Relaxed structures from a DFT study of B on Si's site at the 90° Shockley partial in Si (Fd-3m)

They can include metastable forms and reference structures, such as a clean host or a free molecule. Learned potentials proposed many of the starting structures, and made any amorphous part.

The defect in the dipole's cell (BSi575, charge +1), relaxed in r2SCAN:
576
Lattice="18.8433 -18.9121 -0.0004 21.0148 18.9121 -0.0003 0 0 15.3992" pbc="T T T"
Si 23.08 -12.99 0.047
Si 18.666 -12.203 0.043
Si 25.255 -12.154 0.037
Si 11.928 -9.853 0.037
Si 18.635 -9.84 -0.001
Si 14.166 -9.05 0.002
Si 26.261 9.042 0.008
Si 21.789 9.847 0
Si 28.497 9.85 0.039
Si 15.162 12.179 0.039
Si 21.755 12.211 0.045
Si 17.34 13.006 0.047
Si 21.004 -16.152 0.108
Si 16.55 -15.35 0.098
Si 16.449 -12.989 0.053
Si 7.477 -6.662 0.057
Si 9.707 -5.793 0.051
Si 9.698 -3.376 0.07
Si 5.07 -2.752 0.114
Si 31.747 -2.835 0.143
Si 35.349 2.759 0.115
Si 8.648 2.896 0.13
Si 30.723 3.378 0.075
Si 4.341 3.567 0.106
Si 30.715 5.791 0.053
Si 32.944 6.661 0.056
Si 23.973 12.993 0.053
Si 17.233 15.36 0.108
Si 23.871 15.356 0.1
Si 19.416 16.162 0.109
Si 37.942 -0.391 0.199
Si 2.48 0.4 0.201
Si 4.738 -0.395 0.266
Si 35.687 0.405 0.268
Si 9.091 0.618 0.535
Si 31.227 -0.571 0.594
Si 11.363 0.627 1.422
Si 28.925 -0.51 1.661
Si 15.75 -0.396 1.686
Si 18.014 0.394 1.748
Si 24.744 0.394 1.726
Si 26.366 -5.91 1.842
Si 26.437 -3.572 1.813
Si 13.151 -3.477 1.823
Si 19.911 -3.535 1.825
Si 28.636 -2.84 1.8
Si 15.451 -2.742 1.816
Si 22.148 -2.728 1.817
Si 22.465 -0.382 1.764
Si 18.29 2.746 1.811
Si 24.985 2.745 1.811
Si 11.777 2.911 1.78
Si 27.288 3.437 1.849
Si 20.526 3.547 1.822
Si 13.991 3.599 1.797
Si 14.052 5.939 1.839
Si 15.291 -9.84 1.932
Si 21.944 -9.84 1.918
Si 28.518 -9.791 1.862
Si 17.522 -9.054 1.919
Si 24.14 -9.031 1.906
Si 30.731 -6.772 1.859
Si 17.561 -6.689 1.875
Si 24.164 -6.684 1.865
Si 13.084 -5.858 1.88
Si 19.793 -5.896 1.865
Si 27.347 5.827 1.894
Si 20.635 5.909 1.866
Si 16.258 6.707 1.861
Si 22.868 6.695 1.875
Si 9.686 6.804 1.857
Si 16.279 9.054 1.906
Si 22.902 9.061 1.92
Si 11.902 9.822 1.861
Si 25.135 9.84 1.933
Si 18.478 9.855 1.918
Si 17.689 -16.142 2.031
Si 19.89 -15.352 2.024
Si 13.085 -13.021 1.987
Si 19.781 -12.992 1.974
Si 15.311 -12.211 1.972
Si 21.981 -12.198 1.965
Si 10.812 -9.033 1.963
Si 10.827 -6.627 1.963
Si 32.91 -5.961 1.965
Si 6.322 -5.891 1.986
Si 32.837 -3.626 2.042
Si 6.247 -3.518 2.026
Si 34.978 -2.753 2.041
Si 8.469 -2.652 2.032
Si 31.948 2.654 2.042
Si 5.438 2.767 2.041
Si 34.169 3.52 2.026
Si 7.569 3.661 2.042
Si 7.506 5.994 1.968
Si 29.594 6.616 1.969
Si 29.61 9.022 1.964
Si 18.439 12.213 1.966
Si 25.11 12.213 1.972
Si 20.641 13.002 1.975
Si 20.53 15.361 2.026
Si 22.733 16.149 2.032
Si 1.407 -0.401 2.12
Si 39.012 0.408 2.121
Si 34.616 -0.406 2.211
Si 5.806 0.419 2.214
Si 8.087 -0.314 2.394
Si 32.34 0.323 2.403
Si 12.377 -0.306 3.416
B 28.034 0.324 3.447
Si 26.008 -0.308 3.576
Si 14.672 0.406 3.587
Si 29.634 -3.733 3.733
Si 16.554 -3.54 3.746
Si 23.246 -3.489 3.74
Si 18.816 -2.75 3.743
Si 25.467 -2.654 3.714
Si 12.027 -2.649 3.74
Si 19.096 -0.398 3.678
Si 21.354 0.406 3.677
Si 28.343 2.39 3.709
Si 14.999 2.751 3.714
Si 21.62 2.76 3.743
Si 17.221 3.539 3.738
Si 23.882 3.539 3.745
Si 10.774 3.76 3.731
Si 18.639 -9.835 3.848
Si 25.224 -9.82 3.836
Si 20.855 -9.038 3.837
Si 27.421 -9.041 3.788
Si 14.194 -6.675 3.809
Si 20.897 -6.673 3.794
Si 27.422 -6.721 3.769
Si 29.639 -6.036 3.772
Si 16.449 -5.905 3.794
Si 23.112 -5.857 3.783
Si 17.325 5.899 3.782
Si 23.977 5.904 3.795
Si 10.778 6.065 3.771
Si 12.997 6.747 3.768
Si 19.54 6.698 3.794
Si 26.232 6.664 3.809
Si 12.997 9.069 3.789
Si 19.572 9.06 3.838
Si 15.196 9.845 3.833
Si 21.789 9.848 3.849
Si 16.55 -15.35 3.948
Si 16.451 -12.988 3.902
Si 23.08 -12.99 3.896
Si 18.668 -12.2 3.893
Si 25.254 -12.156 3.886
Si 11.92 -9.869 3.885
Si 14.159 -9.059 3.852
Si 7.477 -6.661 3.906
Si 9.707 -5.792 3.9
Si 9.698 -3.376 3.92
Si 30.656 3.306 3.914
Si 30.695 5.742 3.898
Si 32.926 6.637 3.904
Si 26.259 9.047 3.853
Si 28.496 9.851 3.886
Si 15.161 12.181 3.885
Si 21.755 12.211 3.895
Si 17.34 13.006 3.897
Si 23.973 12.993 3.903
Si 23.87 15.356 3.949
Si 21.004 -16.153 3.958
Si 31.759 -2.865 3.98
Si 5.07 -2.752 3.964
Si 35.35 2.758 3.962
Si 8.648 2.896 3.98
Si 4.341 3.566 3.956
Si 17.233 15.36 3.955
Si 19.415 16.162 3.959
Si 4.738 -0.395 4.116
Si 37.937 -0.391 4.053
Si 2.48 0.4 4.051
Si 35.677 0.402 4.119
Si 31.289 -0.586 4.369
Si 9.091 0.618 4.385
Si 28.951 -0.506 5.062
Si 11.363 0.627 5.271
Si 15.751 -0.396 5.536
Si 24.742 0.395 5.483
Si 26.444 -3.564 5.636
Si 28.637 -2.808 5.598
Si 22.462 -0.379 5.581
Si 18.014 0.394 5.596
Si 11.777 2.91 5.63
Si 27.296 3.425 5.621
Si 13.991 3.599 5.646
Si 28.518 -9.792 5.712
Si 30.732 -6.776 5.707
Si 17.56 -6.69 5.723
Si 24.168 -6.681 5.711
Si 13.084 -5.858 5.729
Si 19.793 -5.896 5.712
Si 26.371 -5.904 5.686
Si 13.151 -3.477 5.672
Si 19.911 -3.535 5.669
Si 15.451 -2.742 5.665
Si 22.147 -2.726 5.654
Si 18.29 2.746 5.66
Si 24.988 2.741 5.666
Si 20.526 3.547 5.669
Si 27.347 5.819 5.713
Si 14.052 5.939 5.689
Si 20.635 5.909 5.715
Si 16.258 6.708 5.711
Si 22.868 6.695 5.723
Si 9.685 6.803 5.708
Si 11.902 9.819 5.713
Si 13.082 -13.024 5.833
Si 19.782 -12.992 5.824
Si 15.309 -12.214 5.819
Si 21.981 -12.197 5.814
Si 15.29 -9.841 5.78
Si 21.946 -9.838 5.767
Si 17.521 -9.055 5.767
Si 10.811 -9.034 5.81
Si 24.142 -9.029 5.754
Si 10.827 -6.628 5.811
Si 32.912 -5.968 5.815
Si 6.321 -5.891 5.836
Si 7.506 5.994 5.818
Si 29.593 6.612 5.805
Si 29.609 9.02 5.809
Si 16.279 9.054 5.755
Si 22.902 9.061 5.769
Si 25.134 9.84 5.78
Si 18.477 9.855 5.768
Si 18.439 12.213 5.816
Si 25.11 12.213 5.822
Si 20.64 13.002 5.825
Si 17.689 -16.142 5.881
Si 19.89 -15.351 5.874
Si 32.845 -3.636 5.888
Si 6.246 -3.517 5.876
Si 34.981 -2.754 5.89
Si 8.468 -2.652 5.882
Si 31.94 2.648 5.868
Si 5.438 2.767 5.891
Si 34.164 3.515 5.871
Si 7.569 3.661 5.892
Si 20.529 15.361 5.876
Si 22.732 16.149 5.882
Si 1.407 -0.401 5.97
Si 39.013 0.408 5.97
Si 34.595 -0.411 6.062
Si 5.806 0.419 6.065
Si 8.087 -0.314 6.245
Si 32.306 0.315 6.241
Si 28.062 0.313 7.205
Si 12.377 -0.307 7.266
Si 25.766 -0.38 7.424
Si 14.672 0.406 7.436
Si 19.103 -0.397 7.522
Si 21.366 0.406 7.514
Si 27.423 -9.036 7.637
Si 20.886 -6.684 7.642
Si 27.425 -6.713 7.615
Si 29.638 -6.01 7.607
Si 16.452 -5.902 7.643
Si 23.099 -5.878 7.63
Si 29.635 -3.697 7.551
Si 16.557 -3.537 7.595
Si 23.212 -3.518 7.586
Si 18.819 -2.749 7.59
Si 25.433 -2.725 7.555
Si 12.027 -2.649 7.589
Si 28.391 2.649 7.579
Si 14.999 2.751 7.564
Si 21.618 2.76 7.592
Si 17.221 3.54 7.587
Si 23.878 3.542 7.589
Si 10.774 3.759 7.581
Si 17.324 5.9 7.633
Si 23.977 5.905 7.643
Si 10.778 6.065 7.621
Si 12.998 6.745 7.619
Si 19.54 6.698 7.643
Si 26.236 6.653 7.644
Si 12.998 9.067 7.64
Si 23.08 -12.989 7.746
Si 18.665 -12.203 7.742
Si 25.255 -12.153 7.736
Si 11.927 -9.854 7.734
Si 18.635 -9.84 7.697
Si 25.225 -9.816 7.684
Si 14.166 -9.051 7.7
Si 20.85 -9.046 7.686
Si 14.198 -6.669 7.658
Si 9.707 -5.793 7.748
Si 30.714 5.789 7.746
Si 26.261 9.04 7.696
Si 19.572 9.06 7.689
Si 15.196 9.842 7.684
Si 21.788 9.848 7.698
Si 28.497 9.848 7.732
Si 15.163 12.178 7.736
Si 21.754 12.211 7.745
Si 17.34 13.006 7.747
Si 21.004 -16.152 7.808
Si 16.547 -15.352 7.796
Si 16.448 -12.99 7.75
Si 7.477 -6.663 7.754
Si 9.698 -3.376 7.769
Si 31.774 -2.874 7.831
Si 5.069 -2.752 7.814
Si 35.346 2.757 7.809
Si 8.649 2.896 7.83
Si 30.72 3.374 7.762
Si 4.341 3.567 7.805
Si 32.943 6.66 7.752
Si 23.972 12.993 7.753
Si 17.233 15.36 7.807
Si 23.869 15.356 7.8
Si 19.415 16.162 7.809
Si 37.933 -0.391 7.899
Si 2.479 0.4 7.902
Si 4.737 -0.395 7.966
Si 35.672 0.401 7.963
Si 31.327 -0.601 8.243
Si 9.092 0.617 8.235
Si 29.05 -0.603 9.098
Si 11.364 0.627 9.122
Si 15.753 -0.395 9.383
Si 22.428 -0.38 9.446
Si 18.018 0.394 9.442
Si 24.69 0.407 9.378
Si 30.728 -6.763 9.548
Si 26.369 -5.913 9.536
Si 26.432 -3.574 9.494
Si 13.152 -3.475 9.521
Si 19.906 -3.536 9.52
Si 28.645 -2.883 9.472
Si 15.453 -2.742 9.514
Si 22.141 -2.731 9.507
Si 18.29 2.746 9.509
Si 24.979 2.753 9.514
Si 11.777 2.911 9.48
Si 20.526 3.547 9.519
Si 27.279 3.481 9.514
Si 13.991 3.599 9.498
Si 14.052 5.94 9.541
Si 15.291 -9.839 9.63
Si 21.944 -9.841 9.616
Si 28.518 -9.79 9.56
Si 17.522 -9.055 9.617
Si 24.14 -9.032 9.604
Si 17.559 -6.69 9.573
Si 24.164 -6.686 9.561
Si 13.086 -5.856 9.578
Si 19.791 -5.898 9.563
Si 20.636 5.909 9.564
Si 27.34 5.859 9.578
Si 16.258 6.708 9.562
Si 22.869 6.696 9.571
Si 9.686 6.805 9.557
Si 16.278 9.055 9.608
Si 22.902 9.061 9.618
Si 11.899 9.829 9.557
Si 25.136 9.836 9.627
Si 18.477 9.856 9.618
Si 17.686 -16.143 9.73
Si 19.889 -15.352 9.723
Si 13.086 -13.018 9.684
Si 19.78 -12.993 9.673
Si 15.313 -12.211 9.67
Si 21.98 -12.198 9.664
Si 10.814 -9.029 9.66
Si 10.829 -6.624 9.662
Si 32.913 -5.971 9.667
Si 6.322 -5.892 9.684
Si 32.848 -3.641 9.744
Si 6.247 -3.518 9.725
Si 34.981 -2.752 9.742
Si 8.469 -2.652 9.731
Si 31.951 2.661 9.728
Si 5.439 2.768 9.741
Si 34.173 3.522 9.723
Si 7.569 3.662 9.742
Si 7.506 5.995 9.667
Si 29.597 6.625 9.66
Si 29.611 9.029 9.66
Si 18.437 12.213 9.668
Si 25.111 12.211 9.67
Si 20.639 13.002 9.676
Si 20.528 15.362 9.727
Si 22.731 16.148 9.733
Si 1.403 -0.401 9.819
Si 39.006 0.407 9.82
Si 34.61 -0.405 9.918
Si 5.807 0.419 9.914
Si 8.088 -0.314 10.094
Si 32.33 0.328 10.106
Si 12.381 -0.306 11.116
Si 28.058 0.319 11.125
Si 25.762 -0.387 11.285
Si 14.677 0.405 11.287
Si 29.644 -3.73 11.429
Si 16.556 -3.538 11.446
Si 23.206 -3.521 11.439
Si 18.817 -2.75 11.442
Si 25.427 -2.732 11.413
Si 12.029 -2.648 11.439
Si 19.092 -0.397 11.378
Si 21.347 0.408 11.377
Si 28.398 2.66 11.438
Si 15 2.75 11.414
Si 21.615 2.762 11.443
Si 17.222 3.538 11.437
Si 23.876 3.546 11.445
Si 10.774 3.761 11.43
Si 18.635 -9.84 11.548
Si 25.224 -9.819 11.535
Si 20.85 -9.047 11.536
Si 27.421 -9.039 11.487
Si 14.198 -6.668 11.508
Si 20.884 -6.685 11.493
Si 27.423 -6.718 11.468
Si 29.642 -6.035 11.468
Si 16.452 -5.902 11.493
Si 23.098 -5.881 11.481
Si 17.326 5.898 11.482
Si 23.976 5.91 11.495
Si 10.778 6.066 11.471
Si 19.542 6.697 11.493
Si 26.23 6.672 11.509
Si 12.995 6.753 11.467
Si 12.994 9.077 11.489
Si 19.573 9.059 11.538
Si 15.195 9.846 11.537
Si 21.79 9.847 11.548
Si 16.55 -15.351 11.647
Si 16.449 -12.989 11.601
Si 23.08 -12.99 11.596
Si 18.666 -12.203 11.592
Si 25.254 -12.155 11.586
Si 11.928 -9.851 11.585
Si 14.166 -9.05 11.551
Si 7.478 -6.659 11.605
Si 9.708 -5.791 11.599
Si 9.699 -3.375 11.62
Si 30.726 3.382 11.62
Si 30.716 5.795 11.599
Si 32.946 6.663 11.604
Si 26.259 9.053 11.552
Si 28.497 9.854 11.585
Si 15.159 12.182 11.593
Si 21.756 12.211 11.594
Si 17.337 13.008 11.599
Si 23.975 12.99 11.602
Si 23.871 15.354 11.649
Si 21.004 -16.153 11.657
Si 31.772 -2.872 11.682
Si 5.07 -2.753 11.663
Si 2.48 0.4 11.749
Si 35.349 2.758 11.663
Si 8.649 2.897 11.679
Si 4.341 3.566 11.655
Si 17.229 15.362 11.661
Si 19.413 16.163 11.661
Si 4.738 -0.396 11.814
Si 37.933 -0.391 11.755
Si 35.671 0.402 11.826
Si 31.329 -0.597 12.103
Si 9.092 0.618 12.084
Si 29.061 -0.605 13.005
Si 11.364 0.627 12.97
Si 15.754 -0.396 13.238
Si 24.689 0.406 13.236
Si 28.642 -2.888 13.331
Si 22.428 -0.381 13.299
Si 18.02 0.393 13.302
Si 11.777 2.911 13.329
Si 13.991 3.6 13.345
Si 28.517 -9.789 13.412
Si 30.727 -6.764 13.415
Si 17.559 -6.69 13.424
Si 24.163 -6.687 13.413
Si 13.086 -5.856 13.429
Si 19.791 -5.899 13.414
Si 26.368 -5.914 13.389
Si 26.429 -3.575 13.351
Si 13.153 -3.475 13.373
Si 19.906 -3.537 13.372
Si 15.454 -2.742 13.366
Si 22.141 -2.732 13.362
Si 18.29 2.745 13.36
Si 24.979 2.752 13.366
Si 20.525 3.546 13.372
Si 27.279 3.478 13.373
Si 14.052 5.941 13.387
Si 20.636 5.909 13.416
Si 27.341 5.858 13.432
Si 16.259 6.707 13.411
Si 22.869 6.696 13.425
Si 9.685 6.805 13.407
Si 11.899 9.828 13.415
Si 13.085 -13.019 13.536
Si 19.781 -12.993 13.524
Si 15.312 -12.212 13.521
Si 21.981 -12.198 13.514
Si 15.291 -9.839 13.481
Si 21.944 -9.841 13.467
Si 17.522 -9.055 13.468
Si 10.814 -9.028 13.512
Si 24.14 -9.033 13.455
Si 10.829 -6.624 13.512
Si 32.908 -5.959 13.524
Si 6.322 -5.892 13.536
Si 7.506 5.995 13.518
Si 29.597 6.626 13.514
Si 29.611 9.03 13.512
Si 16.279 9.053 13.456
Si 22.902 9.062 13.47
Si 25.136 9.837 13.485
Si 18.478 9.855 13.467
Si 18.439 12.212 13.516
Si 25.111 12.212 13.523
Si 20.641 13.001 13.525
Si 17.688 -16.142 13.581
Si 19.89 -15.352 13.574
Si 32.835 -3.623 13.609
Si 6.247 -3.518 13.575
Si 8.469 -2.652 13.581
Si 34.974 -2.748 13.597
Si 31.95 2.654 13.586
Si 5.438 2.767 13.591
Si 34.172 3.52 13.574
Si 7.569 3.662 13.591
Si 20.53 15.361 13.576
Si 22.733 16.148 13.581
Si 1.408 -0.401 13.668
Si 39.015 0.409 13.669
Si 34.595 -0.403 13.779
Si 5.806 0.419 13.763
Si 8.088 -0.314 13.943
Si 32.303 0.319 13.992
Si 12.377 -0.306 14.965
Si 28.07 0.303 15.043
Si 25.769 -0.383 15.141
Si 14.672 0.406 15.136
Si 19.105 -0.397 15.235
Si 21.368 0.405 15.242
Si 27.421 -9.038 15.338
Si 20.885 -6.684 15.344
Si 27.421 -6.716 15.322
Si 29.634 -6.017 15.329
Si 16.453 -5.902 15.344
Si 23.099 -5.879 15.333
Si 29.628 -3.707 15.301
Si 16.558 -3.537 15.297
Si 23.211 -3.52 15.292
Si 18.82 -2.749 15.295
Si 25.432 -2.728 15.273
Si 12.027 -2.649 15.289
Si 28.393 2.652 15.295
Si 14.999 2.752 15.263
Si 21.617 2.76 15.294
Si 17.222 3.539 15.288
Si 23.875 3.543 15.297
Si 10.774 3.76 15.28
Si 17.325 5.898 15.332
Si 23.977 5.906 15.347
Si 10.778 6.065 15.32
Si 12.997 6.746 15.317
Si 19.54 6.698 15.343
Si 12.997 9.068 15.339
Si 25.224 -9.817 15.386
Si 20.85 -9.046 15.387
Si 14.199 -6.669 15.359
Si 26.235 6.656 15.37
Si 19.572 9.06 15.388
Si 15.196 9.843 15.384
